Relaxed crystal structures

LuNpO4 (P4/mmm), relaxed in r2SCAN:
{"group": "P4/mmm", "cell": {"a": 3.732, "c": 5.265}, "sites": [["Lu", "1a", 0, 0, 0], ["Np", "1d", 0.5, 0.5, 0.5], ["O", "4i", 0, 0.5, 0.258]]}

AcPaO4 (P4/mmm), relaxed in r2SCAN:
{"group": "P4/mmm", "cell": {"a": 3.899, "c": 5.815}, "sites": [["Ac", "1a", 0, 0, 0], ["Pa", "1d", 0.5, 0.5, 0.5], ["O", "4i", 0, 0.5, 0.2808]]}

AcPaO4 (C2/c), relaxed in r2SCAN:
{"group": "C2/c", "cell": {"a": 8.368, "b": 11.266, "c": 5.641, "beta": 136.17}, "sites": [["Ac", "4e", 0, 0.6281, 0.25], ["Pa", "4e", 0, 0.1145, 0.25], ["O", "8f", 0.2202, 0.0131, 0.2154], ["O", "8f", 0.197, 0.2328, 0.672]]}

CeThO4 (P4/nmm), relaxed in r2SCAN:
{"group": "P4/nmm", "origin": 2, "cell": {"a": 3.906, "c": 11.042}, "sites": [["Ce", "2c", 0.25, 0.25, 0.1219], ["Th", "2c", 0.25, 0.25, 0.6281], ["O", "2a", 0.75, 0.25, 0], ["O", "2b", 0.75, 0.25, 0.5], ["O", "4f", 0.75, 0.25, 0.2449]]}
